Relaxed point defects in GeZn4S6 (I-42d)

Each is one defect in a periodic cell, named by the atoms that it adds and removes. Nearby atoms may have rearranged, and its site needn't be the most stable one. Unless it was free, the lattice is the bulk crystal's, which may come from another functional.

Zn in place of one Ge atom (Ge7S48Zn33, charge -1, atomic moments summing to 0.7 μB), loosely relaxed in r2SCAN:
88
Lattice="0 10.8185 0 10.8185 5.4093 0 2.7046 -2.7046 -15.3758" pbc="T T T"
Zn 2.7 8.121 -15.302
S 4.107 -1.291 -14.155
S 6.774 1.351 -14.217
S 9.461 4.041 -14.205
S 4.019 4.064 -14.196
S 6.763 6.78 -14.21
S 12.201 6.754 -14.198
S 9.445 9.469 -14.21
S 12.113 12.112 -14.162
Zn 2.759 -0.034 -12.852
Zn 10.827 2.636 -12.895
Zn 5.398 2.702 -12.9
Zn 2.633 5.443 -12.854
Zn 8.108 5.408 -12.876
Zn 10.817 8.104 -12.898
Zn 5.393 8.173 -12.895
Zn 8.106 10.821 -12.837
S 4.086 1.377 -11.504
S 6.728 4.06 -11.54
S 12.119 4.057 -11.537
S 4.1 6.755 -11.533
S 9.487 6.755 -11.532
S 12.129 9.436 -11.507
S 6.752 9.464 -11.496
S 9.466 12.17 -11.495
Zn 2.696 2.702 -10.189
Zn 8.09 2.707 -10.202
Zn 5.405 5.416 -10.176
Zn 10.815 5.398 -10.179
Zn 2.701 8.117 -10.25
Zn 8.125 8.116 -10.195
Zn 5.403 10.822 -10.175
Zn 10.809 10.811 -10.178
S 9.45 4.05 -8.852
S 4.04 9.457 -8.861
S 12.183 12.178 -8.868
S 6.754 1.361 -8.836
S 4.053 4.054 -8.848
S 6.777 6.763 -8.846
S 12.172 6.753 -8.84
S 9.468 9.46 -8.831
Ge 2.702 -0.011 -7.693
Ge 2.702 5.412 -7.709
Ge 8.114 5.405 -7.69
Ge 8.115 10.827 -7.7
S 4.055 1.336 -6.535
S 1.361 4.069 -6.54
S 6.765 4.066 -6.524
S 4.057 6.743 -6.54
S 9.471 6.736 -6.52
S 1.35 9.484 -6.512
S 6.769 9.486 -6.537
S 9.473 12.162 -6.539
Zn 2.711 2.704 -5.209
Zn 8.128 2.705 -5.204
Zn 5.405 5.407 -5.173
Zn 2.721 8.116 -5.209
Zn 8.121 8.118 -5.212
Zn 5.423 10.827 -5.179
Zn 10.833 10.823 -5.185
Zn 10.826 5.415 -5.132
S 1.367 6.78 -3.876
S 6.745 6.801 -3.877
S 4.089 9.434 -3.877
S 9.47 9.456 -3.881
S 1.366 1.4 -3.846
S 4.058 4.027 -3.849
S 9.47 4.011 -3.847
S 6.767 12.205 -3.85
Zn 5.413 2.706 -2.483
Zn 2.697 5.412 -2.518
Zn 8.132 5.457 -2.536
Zn 5.416 8.116 -2.488
Zn 10.77 8.101 -2.487
Zn 2.697 10.769 -2.533
Zn 8.131 10.823 -2.526
Zn 10.884 13.54 -2.482
S 1.344 4.065 -1.182
S 6.77 4.082 -1.191
S 4.058 6.752 -1.166
S 9.453 6.755 -1.238
S 1.369 9.486 -1.228
S 6.773 9.48 -1.169
S 4.056 12.148 -1.191
S 9.486 12.164 -1.185
Ge 0.002 5.406 -0.004
Ge 5.419 5.405 -0.006
Ge 5.405 10.821 -0.01

Ge in place of one S atom (Ge9S47Zn32, charge -2), loosely relaxed in r2SCAN:
88
Lattice="0 10.8185 0 10.8185 5.4093 0 2.7046 -2.7046 -15.3758" pbc="T T T"
Ge 8.121 2.689 -15.367
Ge 8.133 8.063 -15.37
Ge 13.461 8.147 -15.369
Ge 2.86 -2.554 -15.25
Ge 4.391 -0.995 -14.43
S 12.175 12.145 -14.252
S 6.748 1.331 -14.227
S 9.469 4.025 -14.194
S 4.014 4.056 -14.199
S 6.837 6.718 -14.177
S 12.142 6.821 -14.18
S 9.418 9.481 -14.209
Zn 5.325 8.198 -12.996
Zn 2.792 -0.089 -12.945
Zn 5.356 2.667 -12.888
Zn 10.878 2.651 -12.915
Zn 2.681 5.474 -12.869
Zn 10.808 8.166 -12.886
Zn 8.153 5.385 -12.833
Zn 8.059 10.788 -12.819
S 4.068 1.391 -11.452
S 6.718 4.036 -11.542
S 12.119 4.054 -11.526
S 4.117 6.751 -11.522
S 9.52 6.766 -11.51
S 6.756 9.427 -11.456
S 12.139 9.493 -11.508
S 9.487 12.161 -11.534
Zn 2.719 8.125 -10.262
Zn 2.696 2.732 -10.188
Zn 8.103 2.694 -10.233
Zn 5.401 5.396 -10.178
Zn 10.824 5.383 -10.172
Zn 8.142 8.11 -10.182
Zn 5.404 10.812 -10.184
Zn 10.809 10.834 -10.165
S 12.187 12.198 -8.855
S 6.772 1.354 -8.844
S 9.441 4.036 -8.849
S 4.048 4.057 -8.818
S 6.773 6.751 -8.844
S 12.162 6.768 -8.838
S 4.04 9.458 -8.844
S 9.489 9.457 -8.814
Ge 2.693 -0.002 -7.704
Ge 2.697 5.424 -7.699
Ge 8.097 5.386 -7.691
Ge 8.113 10.811 -7.702
S 4.048 1.329 -6.523
S 1.362 4.072 -6.523
S 6.741 4.055 -6.522
S 4.054 6.747 -6.522
S 9.452 6.719 -6.516
S 1.351 9.491 -6.512
S 6.761 9.476 -6.531
S 9.468 12.145 -6.536
Zn 2.7 2.694 -5.192
Zn 8.121 2.697 -5.225
Zn 5.392 5.397 -5.16
Zn 2.713 8.122 -5.205
Zn 8.107 8.102 -5.205
Zn 5.406 10.81 -5.166
Zn 10.816 10.807 -5.17
Zn 10.828 5.418 -5.128
S 9.449 4.013 -3.874
S 1.334 6.808 -3.887
S 6.74 6.783 -3.866
S 4.07 9.425 -3.852
S 9.47 9.417 -3.871
S 6.775 12.192 -3.872
S 1.353 1.395 -3.822
S 4.047 4.016 -3.836
Zn 5.432 2.692 -2.488
Zn 2.682 5.448 -2.54
Zn 8.124 5.416 -2.522
Zn 5.418 8.105 -2.474
Zn 2.659 10.759 -2.487
Zn 8.127 10.8 -2.537
Zn 10.815 13.539 -2.481
Zn 10.766 8.073 -2.425
S 6.764 4.059 -1.178
S 1.288 4.159 -1.226
S 4.056 6.744 -1.164
S 9.414 6.721 -1.193
S 1.334 9.429 -1.197
S 6.804 9.445 -1.175
S 4.121 12.091 -1.229
S 9.417 12.188 -1.194

Ge in place of one S atom (Ge9S47Zn32, charge -1, atomic moments summing to 0.5 μB), relaxed in r2SCAN:
88
Lattice="0 10.8185 0 10.8185 5.4093 0 2.7046 -2.7046 -15.3758" pbc="T T T"
Ge 2.785 -2.626 -15.361
Ge 8.116 2.679 -15.37
Ge 8.117 8.079 -15.372
Ge 13.476 8.13 -15.371
S 12.189 12.156 -14.263
Ge 4.232 -1.157 -14.17
S 6.756 1.341 -14.195
S 9.467 4.022 -14.21
S 4.022 4.054 -14.214
S 6.843 6.679 -14.205
S 12.106 6.824 -14.205
S 9.417 9.483 -14.219
Zn 2.711 0.11 -12.887
Zn 5.381 2.706 -12.881
Zn 10.875 2.668 -12.923
Zn 2.698 5.465 -12.876
Zn 5.511 8.111 -12.945
Zn 10.797 8.178 -12.877
Zn 8.173 5.379 -12.825
Zn 8.091 10.808 -12.816
S 12.146 4.076 -11.556
S 6.73 4.058 -11.535
S 4.131 6.769 -11.547
S 9.53 6.766 -11.511
S 12.139 9.507 -11.522
S 9.504 12.181 -11.537
S 4.083 1.43 -11.446
S 6.79 9.442 -11.449
Zn 2.725 8.13 -10.264
Zn 2.682 2.749 -10.176
Zn 8.109 2.704 -10.226
Zn 5.405 5.414 -10.174
Zn 10.835 5.382 -10.171
Zn 8.164 8.105 -10.162
Zn 5.401 10.815 -10.181
Zn 10.812 10.844 -10.163
S 6.781 1.351 -8.855
S 9.451 4.042 -8.85
S 4.042 9.462 -8.853
S 12.195 12.205 -8.866
S 4.047 4.072 -8.83
S 6.781 6.758 -8.842
S 12.169 6.763 -8.837
S 9.497 9.468 -8.811
Ge 2.697 -0.008 -7.694
Ge 2.706 5.438 -7.698
Ge 8.102 5.387 -7.689
Ge 8.117 10.817 -7.692
S 4.057 1.332 -6.533
S 1.366 4.082 -6.536
S 6.743 4.052 -6.528
S 9.457 6.725 -6.523
S 4.062 6.757 -6.52
S 1.349 9.478 -6.515
S 6.759 9.477 -6.536
S 9.473 12.151 -6.526
Zn 2.706 2.699 -5.214
Zn 8.108 2.69 -5.222
Zn 5.392 5.393 -5.167
Zn 2.708 8.111 -5.2
Zn 8.102 8.097 -5.219
Zn 5.405 10.809 -5.173
Zn 10.823 10.807 -5.171
Zn 10.821 5.409 -5.148
S 9.449 4.005 -3.875
S 1.343 6.787 -3.859
S 6.734 6.785 -3.867
S 4.07 9.42 -3.855
S 9.46 9.42 -3.877
S 6.749 12.198 -3.86
S 1.357 1.389 -3.848
S 4.04 4.014 -3.837
Zn 8.1 5.401 -2.551
Zn 8.117 10.811 -2.556
Zn 5.389 2.679 -2.479
Zn 2.675 5.404 -2.514
Zn 5.408 8.098 -2.475
Zn 10.77 8.08 -2.479
Zn 2.676 10.764 -2.527
Zn 10.812 13.53 -2.492
S 6.749 4.049 -1.185
S 1.302 4.072 -1.169
S 4.051 6.727 -1.162
S 9.412 6.723 -1.223
S 1.348 9.431 -1.213
S 6.778 9.474 -1.186
S 4.046 12.11 -1.175
S 9.439 12.165 -1.198

Ge in place of one Zn atom (Ge9S48Zn31, charge +2), loosely relaxed in r2SCAN:
88
Lattice="0 10.8185 0 10.8185 5.4093 0 2.7046 -2.7046 -15.3758" pbc="T T T"
Ge 2.701 -2.694 -15.353
Ge 8.12 2.691 -15.357
S 4.05 -1.342 -14.212
S 6.76 1.344 -14.222
S 4.037 4.06 -14.209
S 9.444 4.062 -14.211
S 6.776 6.755 -14.217
S 12.188 6.765 -14.226
S 9.454 9.461 -14.228
S 12.178 12.168 -14.218
Zn 5.401 2.699 -12.89
Zn 10.809 2.7 -12.897
Zn 5.407 8.108 -12.897
Zn 10.816 8.109 -12.893
Zn 8.108 10.814 -12.867
Zn 2.699 0.006 -12.849
Zn 2.69 5.406 -12.844
Zn 8.107 5.41 -12.834
S 4.078 1.358 -11.511
S 6.718 4.054 -11.524
S 12.13 4.058 -11.538
S 4.091 6.752 -11.535
S 9.501 6.761 -11.521
S 6.725 9.464 -11.541
S 12.135 9.457 -11.512
S 9.49 12.167 -11.539
Zn 2.706 8.116 -10.26
Zn 2.699 2.706 -10.193
Zn 8.111 2.704 -10.225
Zn 5.42 5.425 -10.177
Zn 10.804 5.394 -10.178
Zn 8.104 8.116 -10.224
Zn 5.427 10.826 -10.187
Zn 10.789 10.813 -10.185
S 4.081 9.417 -8.862
S 9.465 9.443 -8.851
S 12.147 12.219 -8.864
S 6.762 1.369 -8.85
S 9.469 4.032 -8.837
S 4.046 4.09 -8.811
S 12.178 6.728 -8.805
S 6.762 6.778 -8.831
Ge 2.784 -0.005 -7.753
Ge 2.627 5.417 -7.756
Ge 8.114 5.401 -7.716
Ge 8.112 10.814 -7.738
S 9.451 12.168 -6.553
S 4.066 1.319 -6.524
S 1.356 4.087 -6.522
S 6.742 4.086 -6.534
S 9.491 6.721 -6.542
S 4.019 6.805 -6.471
S 1.398 9.426 -6.465
S 6.783 9.461 -6.544
Zn 2.717 2.705 -5.221
Zn 8.081 2.686 -5.232
Ge 2.711 8.114 -5.191
Zn 8.164 8.121 -5.234
Zn 5.482 10.834 -5.233
Zn 10.765 10.809 -5.238
Zn 5.486 5.39 -5.097
Zn 10.749 5.43 -5.093
S 1.355 1.388 -3.869
S 4.067 4.022 -3.865
S 1.396 6.861 -3.875
S 4.027 9.368 -3.876
S 9.494 9.446 -3.862
S 6.748 12.191 -3.851
S 9.434 3.998 -3.85
S 6.801 6.817 -3.848
Zn 5.417 2.702 -2.475
Zn 2.778 5.369 -2.483
Zn 8.12 5.411 -2.498
Zn 10.821 8.114 -2.48
Zn 8.125 10.819 -2.543
Zn 2.639 10.862 -2.48
Zn 5.461 8.029 -2.418
Zn 10.78 13.609 -2.423
S 1.363 4.081 -1.196
S 6.767 4.066 -1.168
S 9.47 6.754 -1.166
S 6.764 9.483 -1.199
S 4.057 12.143 -1.192
S 9.481 12.157 -1.197
S 4.04 6.754 -1.14
S 1.376 9.477 -1.137
Ge 0.009 5.413 -0.002
Ge 5.411 10.807 0.001

Ge in place of one Zn atom (Ge9S48Zn31, charge +1, atomic moments summing to 0.7 μB), relaxed in r2SCAN:
88
Lattice="0 10.8185 0 10.8185 5.4093 0 2.7046 -2.7046 -15.3758" pbc="T T T"
Ge 2.707 2.7 -15.369
Ge 8.124 2.694 -15.367
Ge 13.518 2.709 -15.371
Ge 8.116 8.113 -15.37
S 4.038 -1.351 -14.211
S 6.774 1.347 -14.216
S 4.042 4.057 -14.214
S 9.452 4.057 -14.211
S 6.77 6.76 -14.219
S 12.179 6.76 -14.216
S 9.447 9.47 -14.209
S 12.181 12.169 -14.217
Zn 2.695 0 -12.853
Zn 5.405 2.697 -12.898
Zn 10.814 2.698 -12.894
Zn 2.698 5.408 -12.856
Zn 8.107 5.41 -12.854
Zn 5.402 8.108 -12.897
Zn 10.811 8.109 -12.897
Zn 8.107 10.82 -12.843
S 4.092 1.34 -11.538
S 6.722 4.056 -11.544
S 12.13 4.057 -11.536
S 4.088 6.754 -11.534
S 9.496 6.758 -11.534
S 6.721 9.461 -11.538
S 12.128 9.47 -11.542
S 9.496 12.171 -11.53
Zn 2.703 2.706 -10.256
Zn 8.105 2.709 -10.229
Zn 5.412 5.406 -10.181
Zn 10.808 5.404 -10.178
Zn 2.7 8.115 -10.239
Zn 8.109 8.115 -10.228
Zn 5.414 10.817 -10.177
Zn 10.807 10.814 -10.177
S 6.768 1.363 -8.857
S 4.057 4.023 -8.871
S 9.459 4.041 -8.857
S 6.768 6.768 -8.858
S 12.17 6.792 -8.873
S 9.46 9.449 -8.857
S 4.037 9.459 -8.853
S 12.189 12.172 -8.852
Ge 2.713 0.041 -7.746
Ge 2.696 5.365 -7.745
Ge 8.113 5.405 -7.716
Ge 8.113 10.815 -7.724
S 4.126 6.687 -6.579
S 1.289 9.538 -6.575
S 4.058 1.33 -6.524
S 1.362 4.075 -6.519
S 6.772 4.064 -6.533
S 9.46 6.748 -6.539
S 6.766 9.483 -6.533
S 9.468 12.15 -6.541
Zn 2.72 2.708 -5.207
Zn 8.13 2.704 -5.219
Ge 2.71 8.114 -5.223
Zn 8.122 8.117 -5.218
Zn 5.461 10.848 -5.185
Zn 10.784 10.796 -5.19
Zn 5.467 5.369 -5.124
Zn 10.776 5.458 -5.125
S 1.36 1.398 -3.847
S 4.067 4.018 -3.842
S 9.466 4.022 -3.841
S 1.323 6.767 -3.797
S 6.776 6.801 -3.838
S 9.466 9.428 -3.846
S 4.095 9.462 -3.798
S 6.779 12.215 -3.844
Zn 5.42 2.698 -2.472
Zn 2.744 5.376 -2.481
Zn 8.12 5.411 -2.501
Zn 10.822 8.119 -2.476
Zn 8.121 10.821 -2.523
Zn 2.667 10.852 -2.482
Zn 5.454 8.084 -2.427
Zn 10.782 13.553 -2.429
S 1.362 4.062 -1.158
S 6.773 4.061 -1.162
S 9.466 6.76 -1.163
S 6.783 9.485 -1.155
S 4.055 12.162 -1.162
S 9.455 12.154 -1.152
S 4.055 6.751 -1.15
S 1.363 9.472 -1.149
